Relaxed structures from a DFT study of B at the coincidence interface of Ru(0001) with N-terminated WC-type TaN(0001)

They can include metastable forms and reference structures, such as a clean host or a free molecule. Learned potentials proposed many of the starting structures, and made any amorphous part.

A periodic cell (BN52Ru95Ta39), relaxed in r2SCAN with the first 42 atoms held:
187
Lattice="10.8172 0 0 -5.4086 9.368 0 -5.4086 3.1227 22.3276" pbc="T T T"
Ta 5.382 3.135 19.034
Ta -2.513 3.827 19.01
Ta 0.411 4.533 19.034
Ta 3.305 5.283 19.022
Ta -4.585 6.02 19.01
Ta -1.65 6.718 19.01
Ta 1.244 7.453 19.029
Ta -6.669 8.159 19.029
Ta -3.723 8.896 19.034
Ta -0.824 9.621 19.022
Ta -8.732 10.321 19.029
Ta -5.82 11.028 19.022
Ta -2.916 11.767 19.061
N -2.916 5.522 20.111
N -0.888 3.342 20.158
N -5.817 4.856 20.158
N -0.02 6.228 20.165
N -4.975 7.676 20.165
N -2.042 8.367 20.158
N -9.161 12.029 20.165
N 2.049 4.13 20.273
N 2.893 6.957 20.268
N 0.831 9.142 20.268
N -7.063 9.834 20.268
N -4.194 10.517 20.273
N -1.194 11.285 20.273
Ru 2.553 5.537 21.945
Ru -0.228 10.146 21.945
Ru -5.663 10.25 21.945
Ru 3.923 3.107 22.012
Ru 1.165 3.283 22.012
Ru -6.988 7.843 22.005
Ru 1.131 7.888 22.005
Ru -8.298 10.202 22.005
Ru -3.017 10.175 22.012
Ru -4.207 3.129 22.051
Ru -1.509 3.239 22.06
Ru -5.596 5.445 22.06
Ru -2.916 5.522 22.095
Ru -0.198 5.599 22.051
Ru -4.342 7.836 22.051
Ru -1.642 7.881 22.06
Ru -2.925 5.528 1.733
Ru 3.822 7.86 1.749
Ru -0.232 0.837 1.792
Ru 2.475 0.843 1.802
Ru 5.196 0.839 1.787
Ru 7.904 0.838 1.762
Ru -1.569 3.186 1.755
Ru 1.134 3.19 1.801
Ru 3.837 3.179 1.801
Ru 6.561 3.173 1.76
Ru 2.479 5.538 1.79
Ru 5.185 5.523 1.753
Ru -0.224 5.552 1.759
Ru -4.298 7.853 1.755
Ru -1.577 7.87 1.751
Ru 1.128 7.884 1.752
Ru -0.228 2.406 3.91
Ru 2.468 2.41 3.936
Ru 5.169 2.405 3.911
Ru 7.891 2.406 3.891
Ru 3.814 4.744 3.907
Ru -1.581 4.756 3.864
Ru 1.117 4.75 3.91
Ru 6.525 4.751 3.865
Ru -2.944 7.096 3.864
Ru -0.232 7.103 3.884
Ru 2.457 7.094 3.917
Ru 5.169 7.084 3.881
Ru -4.29 9.434 3.899
Ru -1.588 9.444 3.904
Ru 1.121 9.441 3.905
Ru 3.826 9.427 3.915
Ru 7.858 0.848 6.043
Ru -1.588 3.21 6.032
Ru 6.491 3.207 5.996
Ru -2.948 5.541 6.016
Ru 5.164 5.541 6.04
Ru -0.249 5.551 6.042
Ru -4.313 7.873 6.036
Ru -1.605 7.882 6.037
Ru 3.8 7.863 6.016
Ru -0.249 0.851 6.06
Ru 2.45 0.85 6.063
Ru 5.165 0.854 6.058
Ru 1.091 3.2 6.065
Ru 3.81 3.188 6.077
Ru 2.451 5.548 6.073
Ru 1.109 7.894 6.064
Ru 7.802 2.458 8.098
Ru -1.602 4.776 8.149
Ru 6.509 4.753 8.135
Ru -2.97 7.102 8.131
Ru -0.253 7.123 8.149
Ru -0.264 2.413 8.211
Ru 2.424 2.417 8.201
Ru 5.17 2.397 8.211
Ru 1.096 4.772 8.191
Ru 3.798 4.763 8.188
Ru 2.451 7.12 8.22
Ru 5.136 7.109 8.161
Ru -4.325 9.445 8.181
Ru 3.804 9.406 8.166
Ru -1.605 9.452 8.181
Ru 1.116 9.455 8.199
B -1.987 1.507 9.561
Ru 3.808 3.132 10.216
Ru 1.15 3.296 10.242
Ru 5.179 5.442 10.216
Ru -2.951 5.551 10.18
Ru -0.232 5.679 10.201
Ru -4.382 7.838 10.213
Ru -1.707 7.919 10.209
Ru -3.065 10.244 10.235
Ru 6.523 3.159 10.265
Ru 2.471 5.505 10.32
Ru 3.82 7.794 10.328
Ru 1.046 7.928 10.287
Ru -1.554 3.338 10.364
Ru -0.377 10.208 10.381
Ru -5.718 10.211 10.461
N 4.228 1.89 12.026
N 2.074 4.081 12.024
N 2.955 6.932 12.005
N 0.858 9.133 11.956
N -4.129 10.516 12.042
N 7.102 2.59 12.068
N 5.026 4.847 12.123
N 0.016 6.172 12.121
N -4.911 7.679 12.128
N -2.022 8.347 12.134
N -6.986 9.804 12.061
N -0.814 3.374 12.157
N -2.883 5.513 12.159
Ta 2.534 2.386 13.231
Ta 5.432 3.12 13.241
Ta 1.277 7.438 13.234
Ta -0.784 9.593 13.249
Ta 2.127 10.291 13.213
Ta -2.493 3.805 13.26
Ta 0.457 4.535 13.291
Ta 3.337 5.263 13.256
Ta -4.549 5.995 13.269
Ta -1.617 6.701 13.266
Ta -6.628 8.143 13.255
Ta -3.695 8.882 13.271
Ta -5.786 11.018 13.271
N -3.728 2.626 14.73
N 2.103 4.059 14.738
N 5.001 4.795 14.745
N 0.027 6.23 14.745
N 2.923 6.949 14.721
N -4.972 7.678 14.749
N 0.858 9.115 14.709
N -7.047 9.826 14.731
N -4.127 10.554 14.737
N -1.226 11.286 14.722
N -0.811 3.331 14.756
N -2.895 5.506 14.757
N -2.046 8.4 14.751
Ta 2.513 2.39 16.146
Ta 5.419 3.113 16.138
Ta -2.484 3.826 16.139
Ta 3.337 5.272 16.14
Ta -4.567 5.995 16.141
Ta -1.645 6.715 16.141
Ta 1.263 7.436 16.135
Ta -6.645 8.155 16.142
Ta -3.724 8.879 16.148
Ta -0.813 9.602 16.138
Ta 2.094 10.316 16.128
Ta -5.808 11.032 16.149
Ta 0.431 4.545 16.151
N -3.74 2.627 17.537
N -0.822 3.336 17.54
N 4.983 4.8 17.536
N -2.904 5.515 17.522
N 0.014 6.239 17.541
N -4.988 7.682 17.542
N -2.056 8.411 17.537
N 2.082 4.065 17.563
N 2.908 6.958 17.558
N 0.846 9.128 17.555
N -7.064 9.831 17.558
N -4.141 10.56 17.564
N -1.244 11.292 17.56

A periodic cell (BN52Ru96Ta39), relaxed in r2SCAN with the first 42 atoms held:
188
Lattice="10.8172 0 0 -5.4086 9.368 0 -5.4086 3.1227 22.3276" pbc="T T T"
Ta 5.382 3.135 19.034
Ta -2.513 3.827 19.01
Ta 0.411 4.533 19.034
Ta 3.305 5.283 19.022
Ta -4.585 6.02 19.01
Ta -1.65 6.718 19.01
Ta 1.244 7.453 19.029
Ta -6.669 8.159 19.029
Ta -3.723 8.896 19.034
Ta -0.824 9.621 19.022
Ta -8.732 10.321 19.029
Ta -5.82 11.028 19.022
Ta -2.916 11.767 19.061
N -2.916 5.522 20.111
N -0.888 3.342 20.158
N -5.817 4.856 20.158
N -0.02 6.228 20.165
N -4.975 7.676 20.165
N -2.042 8.367 20.158
N -9.161 12.029 20.165
N 2.049 4.13 20.273
N 2.893 6.957 20.268
N 0.831 9.142 20.268
N -7.063 9.834 20.268
N -4.194 10.517 20.273
N -1.194 11.285 20.273
Ru 2.553 5.537 21.945
Ru -0.228 10.146 21.945
Ru -5.663 10.25 21.945
Ru 3.923 3.107 22.012
Ru 1.165 3.283 22.012
Ru -6.988 7.843 22.005
Ru 1.131 7.888 22.005
Ru -8.298 10.202 22.005
Ru -3.017 10.175 22.012
Ru -4.207 3.129 22.051
Ru -1.509 3.239 22.06
Ru -5.596 5.445 22.06
Ru -2.916 5.522 22.095
Ru -0.198 5.599 22.051
Ru -4.342 7.836 22.051
Ru -1.642 7.881 22.06
Ru 7.923 0.837 1.746
Ru -1.553 3.186 1.747
Ru -2.909 5.526 1.731
Ru -1.559 7.872 1.75
Ru 1.147 7.884 1.747
Ru -0.212 0.834 1.782
Ru 2.494 0.842 1.797
Ru 5.216 0.838 1.787
Ru 1.152 3.192 1.797
Ru 3.856 3.178 1.796
Ru 6.581 3.175 1.753
Ru 2.499 5.539 1.787
Ru 5.205 5.523 1.753
Ru -0.207 5.552 1.754
Ru -4.281 7.853 1.756
Ru 3.841 7.859 1.752
Ru -0.187 2.406 3.893
Ru 2.508 2.405 3.923
Ru 5.217 2.407 3.901
Ru 7.927 2.404 3.875
Ru 3.857 4.747 3.901
Ru 6.567 4.745 3.863
Ru -1.542 4.752 3.857
Ru 1.154 4.751 3.896
Ru -2.9 7.094 3.865
Ru -0.197 7.103 3.877
Ru 2.501 7.094 3.91
Ru 5.203 7.084 3.885
Ru -4.249 9.438 3.903
Ru -1.55 9.443 3.898
Ru 1.163 9.444 3.904
Ru 3.865 9.43 3.898
Ru -0.188 0.855 6.039
Ru 7.931 0.853 6.035
Ru -1.533 3.198 6.024
Ru 1.165 3.201 6.05
Ru 3.881 3.181 6.024
Ru 6.585 3.194 6.028
Ru -2.886 5.534 6.009
Ru -0.191 5.549 6.026
Ru 2.515 5.54 6.045
Ru 5.234 5.531 6.034
Ru -4.229 7.88 5.998
Ru -1.538 7.878 6.035
Ru 1.159 7.891 6.013
Ru 3.866 7.892 6.026
Ru 2.513 0.854 6.062
Ru 5.232 0.854 6.058
Ru 7.943 2.414 8.138
Ru 3.885 4.689 8.146
Ru -1.521 4.763 8.125
Ru 6.602 4.754 8.137
Ru -2.887 7.101 8.134
Ru -0.163 7.119 8.148
Ru 5.301 7.166 8.11
Ru -0.172 2.41 8.173
Ru 2.543 2.438 8.19
Ru 5.234 2.416 8.188
Ru 1.166 4.773 8.164
Ru 2.472 7.145 8.162
Ru -4.249 9.438 8.189
Ru -1.528 9.449 8.178
Ru 1.183 9.436 8.195
Ru 3.877 9.461 8.174
B 3.924 6.326 9.401
Ru 6.677 3.139 10.199
Ru -1.447 3.252 10.213
Ru 1.225 3.28 10.201
Ru -2.858 5.528 10.172
Ru -0.188 5.643 10.201
Ru -4.227 7.887 10.25
Ru -1.616 7.914 10.211
Ru -2.958 10.254 10.211
Ru 2.585 10.281 10.249
Ru 3.93 3.078 10.261
Ru 1.093 7.919 10.299
Ru -0.213 10.212 10.308
Ru -5.562 10.279 10.327
Ru 5.379 5.417 10.415
Ru 2.436 5.484 10.453
Ru 3.891 8.006 10.488
N 4.16 1.927 12.028
N 2.032 4.083 12.049
N 0.782 9.114 12.005
N -7.107 9.827 11.996
N -4.207 10.528 12.02
N 6.995 2.666 12.125
N -0.908 3.338 12.133
N -0.038 6.176 12.126
N 2.865 6.944 12.054
N -5.048 7.667 12.077
N -2.061 8.353 12.117
N 4.969 4.779 12.18
N -2.934 5.505 12.157
Ta 2.465 2.376 13.236
Ta -3.764 8.871 13.238
Ta 2.049 10.308 13.244
Ta 5.361 3.102 13.3
Ta -2.544 3.813 13.262
Ta 0.391 4.525 13.274
Ta 3.287 5.272 13.294
Ta -4.61 6.007 13.275
Ta -1.685 6.707 13.266
Ta 1.215 7.441 13.259
Ta -6.699 8.151 13.284
Ta -0.854 9.606 13.254
Ta -5.849 11.016 13.253
N 2.051 4.059 14.742
N -0.016 6.23 14.746
N 2.881 6.958 14.741
N -5.018 7.68 14.738
N -2.094 8.401 14.742
N 0.812 9.122 14.723
N -7.096 9.833 14.724
N -4.177 10.548 14.724
N -1.282 11.279 14.741
N -3.77 2.625 14.751
N -0.854 3.333 14.75
N 4.951 4.799 14.769
N -2.938 5.514 14.757
Ta 2.477 2.388 16.149
Ta -2.515 3.828 16.141
Ta 0.397 4.546 16.149
Ta -4.599 5.998 16.146
Ta -1.678 6.717 16.14
Ta 1.228 7.438 16.145
Ta -3.758 8.88 16.139
Ta -0.85 9.602 16.141
Ta 2.062 10.319 16.141
Ta -5.839 11.033 16.141
Ta 5.383 3.114 16.156
Ta 3.303 5.274 16.156
Ta -6.677 8.158 16.151
N -3.759 2.63 17.543
N -0.843 3.336 17.538
N 4.963 4.803 17.543
N -2.925 5.517 17.523
N -0.008 6.238 17.542
N -5.006 7.684 17.541
N -2.08 8.411 17.535
N 2.06 4.064 17.566
N 2.888 6.96 17.563
N 0.825 9.129 17.558
N -7.081 9.834 17.56
N -4.162 10.558 17.561
N -1.268 11.29 17.564

A periodic cell (BN52Ru95Ta39), relaxed in r2SCAN with the first 42 atoms held:
187
Lattice="10.8172 0 0 -5.4086 9.368 0 -5.4086 3.1227 22.3276" pbc="T T T"
Ta 5.382 3.135 19.034
Ta -2.513 3.827 19.01
Ta 0.411 4.533 19.034
Ta 3.305 5.283 19.022
Ta -4.585 6.02 19.01
Ta -1.65 6.718 19.01
Ta 1.244 7.453 19.029
Ta -6.669 8.159 19.029
Ta -3.723 8.896 19.034
Ta -0.824 9.621 19.022
Ta -8.732 10.321 19.029
Ta -5.82 11.028 19.022
Ta -2.916 11.767 19.061
N -2.916 5.522 20.111
N -0.888 3.342 20.158
N -5.817 4.856 20.158
N -0.02 6.228 20.165
N -4.975 7.676 20.165
N -2.042 8.367 20.158
N -9.161 12.029 20.165
N 2.049 4.13 20.273
N 2.893 6.957 20.268
N 0.831 9.142 20.268
N -7.063 9.834 20.268
N -4.194 10.517 20.273
N -1.194 11.285 20.273
Ru 2.553 5.537 21.945
Ru -0.228 10.146 21.945
Ru -5.663 10.25 21.945
Ru 3.923 3.107 22.012
Ru 1.165 3.283 22.012
Ru -6.988 7.843 22.005
Ru 1.131 7.888 22.005
Ru -8.298 10.202 22.005
Ru -3.017 10.175 22.012
Ru -4.207 3.129 22.051
Ru -1.509 3.239 22.06
Ru -5.596 5.445 22.06
Ru -2.916 5.522 22.095
Ru -0.198 5.599 22.051
Ru -4.342 7.836 22.051
Ru -1.642 7.881 22.06
Ru -2.915 5.531 1.736
Ru -0.222 0.837 1.795
Ru 2.485 0.845 1.8
Ru 5.209 0.842 1.787
Ru 7.918 0.839 1.758
Ru -1.557 3.19 1.761
Ru 1.146 3.194 1.801
Ru 3.848 3.182 1.801
Ru 6.574 3.178 1.758
Ru 2.492 5.543 1.789
Ru 5.198 5.528 1.755
Ru -0.211 5.556 1.76
Ru -4.289 7.859 1.769
Ru -1.566 7.875 1.754
Ru 1.145 7.888 1.76
Ru 3.836 7.866 1.758
Ru -0.198 2.409 3.901
Ru 2.494 2.415 3.935
Ru 5.2 2.416 3.899
Ru 7.912 2.412 3.881
Ru -1.555 4.764 3.866
Ru 1.146 4.76 3.905
Ru 3.842 4.751 3.91
Ru 6.55 4.757 3.866
Ru -2.92 7.104 3.872
Ru -0.207 7.112 3.884
Ru 2.494 7.104 3.915
Ru 5.188 7.095 3.892
Ru -4.27 9.443 3.913
Ru 3.85 9.436 3.939
Ru -1.567 9.451 3.905
Ru 1.149 9.451 3.908
Ru 5.195 0.869 6.049
Ru -1.547 3.225 6.015
Ru 6.548 3.221 6.027
Ru -2.91 5.551 6.02
Ru -0.206 5.565 6.038
Ru 5.2 5.552 6.047
Ru -1.563 7.891 6.035
Ru 2.484 0.856 6.073
Ru 7.936 0.857 6.072
Ru 1.144 3.22 6.07
Ru 3.86 3.204 6.066
Ru 2.504 5.559 6.064
Ru -4.273 7.884 6.058
Ru 1.154 7.887 6.05
Ru 3.839 7.907 6.064
Ru -5.655 10.211 6.091
Ru 7.916 2.49 8.1
Ru -1.543 4.777 8.141
Ru 6.554 4.785 8.142
Ru -2.908 7.107 8.145
Ru 1.143 9.435 8.144
B -7.022 10.047 8.051
Ru -0.21 2.425 8.181
Ru 2.505 2.433 8.187
Ru 5.224 2.411 8.194
Ru 1.172 4.815 8.195
Ru 3.856 4.768 8.2
Ru -0.195 7.13 8.158
Ru 2.518 7.128 8.216
Ru 5.178 7.132 8.19
Ru -4.301 9.441 8.202
Ru -1.554 9.46 8.185
Ru 2.757 10.149 9.969
Ru 3.899 3.133 10.226
Ru 6.672 3.116 10.222
Ru -1.476 3.259 10.23
Ru 1.212 3.281 10.216
Ru 5.243 5.435 10.243
Ru -2.897 5.536 10.189
Ru -0.192 5.652 10.216
Ru -4.309 7.845 10.23
Ru -1.64 7.921 10.22
Ru -2.958 10.25 10.206
Ru 2.545 5.509 10.332
Ru 1.116 7.965 10.266
Ru 3.865 7.846 10.418
Ru -0.279 10.216 10.352
Ru -5.553 10.309 10.405
N -7.036 9.773 11.925
N 4.202 1.901 12.017
N 2.055 4.083 12.02
N 2.944 6.919 12
N 0.826 9.124 11.989
N -4.191 10.51 12.01
N 7.023 2.638 12.111
N -0.872 3.349 12.127
N 5.01 4.823 12.125
N -0.009 6.171 12.121
N -4.962 7.667 12.112
N -2.043 8.343 12.13
N -2.908 5.51 12.162
Ta 2.493 2.378 13.216
Ta -2.519 3.798 13.249
Ta 1.253 7.433 13.229
Ta 2.087 10.295 13.216
Ta -5.831 11.014 13.249
Ta 5.383 3.112 13.268
Ta 0.424 4.517 13.267
Ta 3.315 5.258 13.257
Ta -4.579 5.999 13.268
Ta -1.646 6.699 13.267
Ta -6.66 8.144 13.26
Ta -3.732 8.877 13.254
Ta -0.82 9.596 13.25
N -3.753 2.62 14.737
N -0.836 3.326 14.743
N 2.074 4.054 14.73
N 4.975 4.796 14.749
N 0.008 6.227 14.74
N 2.904 6.95 14.717
N -4.995 7.678 14.742
N -2.068 8.398 14.746
N 0.84 9.115 14.709
N -7.074 9.826 14.704
N -4.157 10.55 14.722
N -1.258 11.278 14.726
N -2.914 5.507 14.756
Ta 2.493 2.387 16.141
Ta 5.399 3.111 16.143
Ta -2.501 3.824 16.136
Ta 0.414 4.542 16.143
Ta 3.319 5.27 16.14
Ta -4.583 5.995 16.14
Ta -1.661 6.714 16.139
Ta 1.247 7.434 16.134
Ta -6.661 8.154 16.139
Ta -3.741 8.879 16.141
Ta -0.831 9.6 16.137
Ta 2.078 10.315 16.127
Ta -5.825 11.03 16.137
N -3.75 2.627 17.537
N -0.833 3.334 17.535
N 4.972 4.801 17.536
N -2.915 5.514 17.521
N 0.004 6.236 17.539
N -4.998 7.683 17.539
N -2.068 8.409 17.535
N 2.071 4.063 17.56
N 2.898 6.958 17.556
N 0.836 9.127 17.553
N -7.073 9.831 17.555
N -4.152 10.559 17.559
N -1.257 11.29 17.56

A periodic cell (N52Ru96Ta39), relaxed in r2SCAN with the first 42 atoms held:
187
Lattice="10.8172 0 0 -5.4086 9.368 0 -5.4086 3.1227 22.3276" pbc="T T T"
Ta 5.382 3.135 19.034
Ta -2.513 3.827 19.01
Ta 0.411 4.533 19.034
Ta 3.305 5.283 19.022
Ta -4.585 6.02 19.01
Ta -1.65 6.718 19.01
Ta 1.244 7.453 19.029
Ta -6.669 8.159 19.029
Ta -3.723 8.896 19.034
Ta -0.824 9.621 19.022
Ta -8.732 10.321 19.029
Ta -5.82 11.028 19.022
Ta -2.916 11.767 19.061
N -2.916 5.522 20.111
N -0.888 3.342 20.158
N -5.817 4.856 20.158
N -0.02 6.228 20.165
N -4.975 7.676 20.165
N -2.042 8.367 20.158
N -9.161 12.029 20.165
N 2.049 4.13 20.273
N 2.893 6.957 20.268
N 0.831 9.142 20.268
N -7.063 9.834 20.268
N -4.194 10.517 20.273
N -1.194 11.285 20.273
Ru 2.553 5.537 21.945
Ru -0.228 10.146 21.945
Ru -5.663 10.25 21.945
Ru 3.923 3.107 22.012
Ru 1.165 3.283 22.012
Ru -6.988 7.843 22.005
Ru 1.131 7.888 22.005
Ru -8.298 10.202 22.005
Ru -3.017 10.175 22.012
Ru -4.207 3.129 22.051
Ru -1.509 3.239 22.06
Ru -5.596 5.445 22.06
Ru -2.916 5.522 22.095
Ru -0.198 5.599 22.051
Ru -4.342 7.836 22.051
Ru -1.642 7.881 22.06
Ru -2.916 5.523 1.736
Ru -0.22 0.831 1.791
Ru 2.486 0.839 1.802
Ru 5.208 0.835 1.791
Ru 7.916 0.833 1.754
Ru -1.56 3.183 1.754
Ru 1.145 3.187 1.802
Ru 3.849 3.175 1.802
Ru 6.573 3.17 1.76
Ru -0.214 5.548 1.761
Ru 2.491 5.534 1.791
Ru 5.198 5.519 1.754
Ru -4.288 7.85 1.76
Ru -1.566 7.867 1.754
Ru 1.139 7.879 1.753
Ru 3.834 7.856 1.753
Ru -0.203 2.398 3.905
Ru 2.493 2.4 3.931
Ru 5.198 2.4 3.907
Ru 7.912 2.395 3.887
Ru -1.559 4.743 3.869
Ru 1.141 4.741 3.907
Ru 3.84 4.736 3.906
Ru 6.55 4.737 3.869
Ru -2.919 7.087 3.869
Ru -0.211 7.095 3.887
Ru 2.486 7.086 3.909
Ru 5.189 7.078 3.888
Ru -4.267 9.426 3.908
Ru -1.565 9.435 3.905
Ru 1.147 9.432 3.908
Ru 3.849 9.418 3.909
Ru -1.561 3.185 6.042
Ru 6.559 3.182 6.043
Ru -2.915 5.525 6.021
Ru -0.213 5.532 6.042
Ru 5.199 5.524 6.042
Ru -4.272 7.86 6.043
Ru -1.564 7.866 6.041
Ru 1.144 7.871 6.05
Ru 3.841 7.867 6.05
Ru 2.497 10.204 6.049
Ru 1.14 3.19 6.069
Ru 3.853 3.181 6.068
Ru 2.492 5.533 6.063
Ru -5.626 10.204 6.062
Ru -2.919 10.203 6.068
Ru -0.203 10.206 6.063
Ru -1.562 4.748 8.143
Ru 6.555 4.743 8.143
Ru -2.917 7.084 8.143
Ru -0.21 2.394 8.188
Ru 2.494 2.402 8.199
Ru 5.207 2.39 8.194
Ru 7.906 2.392 8.163
Ru 3.84 4.75 8.189
Ru 1.148 4.758 8.195
Ru -0.203 7.094 8.163
Ru 2.492 7.089 8.204
Ru 5.189 7.089 8.165
Ru -4.281 9.427 8.195
Ru -1.555 9.431 8.189
Ru 1.146 9.429 8.204
Ru 3.845 9.424 8.203
Ru 3.883 3.112 10.228
Ru 6.63 3.144 10.222
Ru -1.487 3.243 10.225
Ru 1.188 3.251 10.233
Ru 5.214 5.43 10.227
Ru -2.914 5.524 10.189
Ru -0.216 5.612 10.222
Ru -4.336 7.819 10.225
Ru -1.651 7.902 10.225
Ru -2.993 10.216 10.231
Ru 2.527 5.482 10.344
Ru 3.855 7.807 10.291
Ru 1.084 7.891 10.29
Ru -0.267 10.204 10.341
Ru 2.544 10.248 10.289
Ru -5.597 10.258 10.341
N 4.192 1.925 12.019
N 2.053 4.106 12.02
N 2.907 6.947 11.982
N 0.818 9.133 11.982
N -7.062 9.848 11.981
N -4.174 10.534 12.02
N 7.03 2.671 12.116
N -0.884 3.352 12.126
N 5.008 4.848 12.127
N -0.011 6.192 12.117
N -4.948 7.7 12.116
N -2.049 8.363 12.127
N -2.915 5.521 12.163
Ta 2.493 2.398 13.224
Ta 1.25 7.449 13.236
Ta -6.669 8.165 13.237
Ta 2.08 10.317 13.236
Ta 5.382 3.127 13.265
Ta -2.515 3.825 13.263
Ta 0.417 4.535 13.266
Ta 3.31 5.283 13.252
Ta -4.584 6.022 13.264
Ta -1.648 6.714 13.265
Ta -3.729 8.9 13.264
Ta -0.825 9.616 13.252
Ta -5.824 11.03 13.252
N -3.754 2.633 14.74
N -0.836 3.34 14.746
N 2.073 4.071 14.729
N 4.973 4.81 14.746
N 0.005 6.239 14.74
N 2.902 6.965 14.711
N -4.999 7.692 14.74
N -2.067 8.413 14.746
N 0.834 9.129 14.711
N -7.076 9.837 14.711
N -4.155 10.566 14.728
N -1.257 11.293 14.729
N -2.916 5.521 14.757
Ta 2.492 2.398 16.143
Ta 5.398 3.122 16.143
Ta -2.502 3.834 16.139
Ta 0.414 4.553 16.143
Ta 3.318 5.281 16.139
Ta -4.585 6.006 16.139
Ta -1.662 6.724 16.139
Ta 1.245 7.444 16.135
Ta -6.662 8.164 16.135
Ta -3.743 8.889 16.143
Ta -0.832 9.61 16.139
Ta 2.077 10.324 16.135
Ta -5.825 11.04 16.139
N -3.751 2.633 17.539
N -0.833 3.341 17.536
N 4.971 4.808 17.536
N -2.916 5.522 17.521
N 0.003 6.242 17.539
N -5 7.689 17.538
N -2.069 8.416 17.536
N 2.071 4.07 17.56
N 2.899 6.964 17.555
N 0.835 9.132 17.555
N -7.073 9.836 17.555
N -4.153 10.565 17.56
N -1.257 11.296 17.56
